Relaxed structures: Cmcm NaAlF4(010) on R-3m LaSb5O12(10-14)

4 cells of NaAlF4(010) on 1 of LaSb5O12(10-14), with [100] along [1-210]; the film is strained by +1.0% and −3.8% in the plane and +1.1% along its normal. The learned potential PET-MAD placed the film on the substrate, for up to three pairs of terminations. DFT then relaxed up to 6 Å on each side of the interface, with the rest of the substrate held and the rest of the film rigid, and the same atoms of each slab alone.

The interface (24 Al, 96 F, 6 La, 24 Na, 72 O and 30 Sb atoms), relaxed in r2SCAN+rVV10:
252
Lattice="7.285 0 0 0 10.0328 0 0 0 57.6" pbc="T T F"
O 6.77 6.853 7.104
Sb 1.395 6.345 7.387
O 0.045 0.133 8.005
Sb 0.007 2.056 8.073
O 6.149 7.578 8.189
O 1.693 7.929 8.438
O 1.347 5.138 8.976
O 5.78 2.18 9.335
Sb 0.101 8.704 9.303
O 1.456 2.24 9.379
O 5.606 5.07 9.374
La 3.761 3.837 9.584
O 3.626 1.197 10.338
Sb 7.187 5.265 10.483
O 5.926 9.453 10.474
O 1.364 9.505 10.611
O 0.037 7.252 10.689
Sb 5.441 1.246 11.073
Sb 1.82 1.316 11.112
O 3.579 5.37 11.478
Sb 3.642 7.369 11.479
O 4.994 3.119 11.662
O 2.269 3.16 11.664
O 7.256 1.448 11.825
O 5.054 0.375 12.81
O 5.095 7.429 12.81
O 2.218 7.477 12.838
La 0.008 8.916 12.791
O 2.187 0.461 12.867
Sb 3.637 3.921 12.861
O 0 6.421 13.81
O 2.272 4.724 14.013
O 5.013 4.724 14.013
Sb 3.642 0.519 14.217
O 3.642 2.501 14.216
Sb 1.821 6.568 14.559
Sb 5.464 6.568 14.559
O 0 0.602 14.901
Sb 0 2.583 14.9
O 1.371 8.411 15.104
O 5.914 8.411 15.104
O 3.642 6.715 15.307
O 1.438 2.691 16.259
O 5.847 2.691 16.259
La 3.642 4.196 16.278
O 1.438 5.702 16.296
O 5.847 5.702 16.296
Sb 0 9.213 16.278
O 3.642 1.678 17.248
O 1.371 10.014 17.452
O 5.914 10.014 17.452
Sb 0 5.809 17.655
O 0 7.791 17.654
Sb 1.821 1.825 17.997
Sb 5.464 1.825 17.997
O 3.642 5.891 18.339
Sb 3.642 7.873 18.338
O 2.272 3.668 18.542
O 5.013 3.668 18.542
O 0 1.972 18.745
O 2.204 0.959 19.735
O 5.081 0.959 19.735
Sb 3.642 4.47 19.716
O 2.204 7.98 19.697
O 5.081 7.98 19.697
La 0 9.486 19.716
O 0 6.968 20.686
O 2.272 5.271 20.89
O 5.013 5.271 20.89
Sb 3.642 1.066 21.094
O 3.642 3.048 21.092
Sb 1.821 7.114 21.435
Sb 5.464 7.114 21.435
O 0 1.149 21.778
Sb 0 3.13 21.776
O 1.371 8.958 21.98
O 5.914 8.958 21.98
O 3.642 7.261 22.184
O 5.812 3.238 23.103
Sb 0.007 9.769 23.138
O 1.394 3.228 23.181
La 3.603 4.769 23.204
O 1.402 6.237 23.155
O 5.844 6.251 23.173
O 3.6 2.192 24.185
O 5.908 0.54 24.297
O 1.33 0.512 24.391
Sb 7.269 6.329 24.52
O 0.015 8.325 24.517
Sb 5.453 2.416 24.85
Sb 1.776 2.361 24.938
O 3.56 6.424 25.12
Sb 3.614 8.436 25.079
O 4.959 4.23 25.416
O 2.236 4.181 25.504
O 7.246 2.49 25.636
O 5.097 8.545 26.413
O 5.088 1.5 26.544
La 7.001 9.812 26.459
Sb 3.596 5.08 26.644
O 2.406 8.583 26.64
O 2.103 1.514 26.753
O 2.321 6.107 27.718
O 4.88 6.121 27.656
Sb 3.671 1.707 27.847
O 3.757 3.591 28.042
Sb 3.626 7.71 28.14
O 4.206 0.19 28.703
Na 0.863 5.538 29.651
Na 4.527 5.014 29.898
F 2.64 1.755 30.228
F 6.243 1.592 30.424
F 6.563 4.069 30.402
F 2.911 6.627 30.428
F 6.08 6.566 30.409
F 6.483 9.03 30.434
F 2.38 4.207 30.562
F 2.453 9.116 30.606
Na 4.492 0.248 30.893
Na 0.796 0.426 30.883
F 4.464 3.033 31.537
Al 2.623 2.887 31.623
Al 6.321 2.865 31.615
Al 6.306 7.764 31.631
F 0.841 7.479 31.695
Al 2.655 7.776 31.706
F 4.485 8.126 31.803
F 0.839 2.547 31.856
F 2.865 1.425 32.783
F 6.088 1.55 32.925
F 2.818 6.499 32.948
F 6.515 9.085 32.94
F 6.357 4.048 32.963
F 6.16 6.585 32.985
F 2.621 3.939 33.065
F 2.456 8.975 33.065
F 4.488 0.151 34.183
Al 2.669 0.292 34.242
Al 6.313 0.302 34.239
F 0.852 0.495 34.163
Al 6.308 5.315 34.247
F 0.85 5.382 34.174
F 4.494 5.22 34.254
Al 2.677 5.298 34.257
F 2.675 1.524 35.514
F 6.317 1.524 35.514
F 2.673 4.091 35.519
F 6.316 4.091 35.519
F 2.675 6.541 35.514
F 6.317 6.541 35.514
F 2.673 9.108 35.519
F 6.316 9.108 35.519
Na 0.853 2.807 35.892
Na 4.495 2.807 35.892
Na 0.853 7.823 35.892
Na 4.495 7.823 35.892
Na 2.674 0.299 37.487
Na 6.316 0.299 37.487
Na 2.674 5.315 37.487
Na 6.316 5.315 37.487
F 0.853 1.582 37.862
F 4.496 1.582 37.862
F 0.852 4.032 37.865
F 4.495 4.032 37.865
F 0.853 6.599 37.862
F 4.496 6.599 37.862
F 0.852 9.049 37.865
F 4.495 9.049 37.865
Al 0.852 2.806 39.133
Al 4.495 2.806 39.133
Al 0.852 7.822 39.133
Al 4.495 7.822 39.133
F 2.673 2.805 39.178
F 6.316 2.805 39.178
F 2.673 7.822 39.178
F 6.316 7.822 39.178
F 0.851 1.548 40.42
F 4.494 1.548 40.42
F 0.851 4.055 40.428
F 4.493 4.055 40.428
F 0.851 6.565 40.42
F 4.494 6.565 40.42
F 0.851 9.071 40.428
F 4.493 9.071 40.428
Al 0.852 0.297 41.713
F 2.673 0.296 41.669
Al 4.494 0.297 41.713
F 6.315 0.296 41.669
Al 0.852 5.314 41.713
F 2.673 5.313 41.669
Al 4.494 5.314 41.713
F 6.315 5.313 41.669
F 0.853 1.524 42.98
F 4.496 1.524 42.98
F 0.852 4.091 42.986
F 4.495 4.091 42.986
F 0.853 6.541 42.98
F 4.496 6.541 42.98
F 0.852 9.108 42.986
F 4.495 9.108 42.986
Na 2.674 2.807 43.358
Na 6.316 2.807 43.358
Na 2.674 7.823 43.358
Na 6.316 7.823 43.358
Na 0.853 0.299 44.953
Na 4.495 0.299 44.953
Na 0.853 5.315 44.953
Na 4.495 5.315 44.953
F 2.675 1.582 45.328
F 6.317 1.582 45.328
F 2.674 4.032 45.332
F 6.316 4.032 45.332
F 2.675 6.599 45.328
F 6.317 6.599 45.328
F 2.674 9.049 45.332
F 6.316 9.049 45.332
F 0.853 2.807 46.644
Al 2.675 2.804 46.598
F 4.496 2.807 46.644
Al 6.318 2.804 46.598
F 0.853 7.824 46.644
Al 2.675 7.82 46.598
F 4.496 7.824 46.644
Al 6.318 7.82 46.598
F 2.673 1.524 47.869
F 6.316 1.524 47.869
F 2.673 4.035 47.917
F 6.316 4.035 47.917
F 2.673 6.54 47.869
F 6.316 6.54 47.869
F 2.673 9.051 47.917
F 6.316 9.051 47.917
F 0.852 0.292 49.139
F 4.494 0.292 49.139
F 0.852 5.309 49.139
F 4.494 5.309 49.139
Al 2.674 0.301 49.211
Al 6.316 0.301 49.211
Al 2.674 5.317 49.211
Al 6.316 5.317 49.211
F 2.673 1.573 50.406
F 6.315 1.573 50.406
F 2.673 6.59 50.406
F 6.315 6.59 50.406
Na 0.85 2.834 50.477
Na 4.492 2.834 50.477
F 2.672 4.103 50.465
F 6.315 4.103 50.465
Na 0.85 7.85 50.477
Na 4.492 7.85 50.477
F 2.672 9.119 50.465
F 6.315 9.119 50.465

The strained slab of Cmcm NaAlF4(010) alone (24 Al, 96 F and 24 Na atoms), relaxed in r2SCAN+rVV10:
144
Lattice="7.285 0 0 0 10.0328 0 0 0 33.6" pbc="T T F"
Na 0.847 0.51 6.734
Na 0.848 5.527 6.734
Na 4.489 0.13 6.776
F 2.85 1.6 6.796
F 6.13 1.598 6.799
F 2.488 4.068 6.846
F 6.494 4.067 6.846
Na 4.49 5.146 6.777
F 2.852 6.616 6.796
F 6.13 6.616 6.798
F 2.488 9.085 6.846
F 6.494 9.084 6.846
Al 2.67 2.81 8.041
Al 6.314 2.81 8.041
Al 2.67 7.826 8.04
Al 6.313 7.827 8.041
F 0.85 2.498 8.102
F 4.492 3.115 8.115
F 0.849 7.514 8.104
F 4.492 8.13 8.117
F 2.843 1.538 9.332
F 6.14 1.539 9.334
F 2.842 6.556 9.332
F 6.141 6.556 9.333
F 2.496 4.031 9.373
F 6.487 4.03 9.374
F 2.496 9.045 9.375
F 6.487 9.048 9.373
F 4.492 0.154 10.585
Al 2.671 0.297 10.637
Al 6.315 0.297 10.637
F 0.85 0.446 10.582
F 4.493 5.17 10.586
Al 2.672 5.313 10.637
Al 6.316 5.314 10.637
F 0.851 5.462 10.58
F 2.672 1.526 11.903
F 6.314 1.526 11.903
F 2.671 4.093 11.909
F 6.313 4.093 11.909
F 2.672 6.542 11.903
F 6.314 6.542 11.903
F 2.671 9.11 11.909
F 6.313 9.11 11.909
Na 0.85 2.809 12.281
Na 4.492 2.809 12.281
Na 0.85 7.825 12.281
Na 4.492 7.825 12.281
Na 2.671 0.301 13.876
Na 6.314 0.301 13.876
Na 2.671 5.317 13.876
Na 6.314 5.317 13.876
F 0.851 1.584 14.251
F 4.493 1.584 14.251
F 0.85 4.034 14.255
F 4.492 4.034 14.255
F 0.851 6.601 14.251
F 4.493 6.601 14.251
F 0.85 9.051 14.255
F 4.492 9.051 14.255
Al 0.85 2.807 15.522
Al 4.492 2.807 15.522
Al 0.85 7.824 15.522
Al 4.492 7.824 15.522
F 2.671 2.807 15.567
F 6.313 2.807 15.567
F 2.671 7.823 15.567
F 6.313 7.823 15.567
F 0.849 1.55 16.809
F 4.491 1.55 16.809
F 0.848 4.057 16.817
F 4.49 4.057 16.817
F 0.849 6.567 16.809
F 4.491 6.567 16.809
F 0.848 9.073 16.817
F 4.49 9.073 16.817
Al 0.849 0.299 18.103
F 2.67 0.298 18.058
Al 4.492 0.299 18.103
F 6.313 0.298 18.058
Al 0.849 5.315 18.103
F 2.67 5.314 18.058
Al 4.492 5.315 18.103
F 6.313 5.314 18.058
F 0.851 1.526 19.37
F 4.493 1.526 19.37
F 0.849 4.093 19.375
F 4.492 4.093 19.375
F 0.851 6.542 19.37
F 4.493 6.542 19.37
F 0.849 9.11 19.375
F 4.492 9.11 19.375
Na 2.671 2.809 19.747
Na 6.314 2.809 19.747
Na 2.671 7.825 19.747
Na 6.314 7.825 19.747
Na 0.85 0.301 21.342
Na 4.493 0.301 21.342
Na 0.85 5.317 21.342
Na 4.493 5.317 21.342
F 2.672 1.584 21.717
F 6.314 1.584 21.717
F 2.671 4.034 21.721
F 6.313 4.034 21.721
F 2.672 6.601 21.717
F 6.314 6.601 21.717
F 2.671 9.051 21.721
F 6.313 9.051 21.721
F 0.85 2.809 23.033
Al 2.672 2.805 22.987
F 4.493 2.809 23.033
Al 6.315 2.805 22.987
F 0.85 7.825 23.033
Al 2.672 7.822 22.987
F 4.493 7.825 23.033
Al 6.315 7.822 22.987
F 2.67 1.526 24.259
F 6.313 1.526 24.259
F 2.671 4.037 24.306
F 6.313 4.037 24.306
F 2.67 6.542 24.259
F 6.313 6.542 24.259
F 2.671 9.053 24.306
F 6.313 9.053 24.306
F 0.849 0.294 25.528
F 4.492 0.294 25.528
F 0.849 5.311 25.528
F 4.492 5.311 25.528
Al 2.671 0.303 25.601
Al 6.313 0.303 25.601
Al 2.671 5.319 25.601
Al 6.313 5.319 25.601
F 2.67 1.575 26.795
F 6.312 1.575 26.795
F 2.67 6.591 26.795
F 6.312 6.591 26.795
Na 0.847 2.835 26.866
Na 4.49 2.835 26.866
F 2.669 4.104 26.854
F 6.312 4.104 26.854
Na 0.847 7.852 26.866
Na 4.49 7.852 26.866
F 2.669 9.121 26.854
F 6.312 9.121 26.854
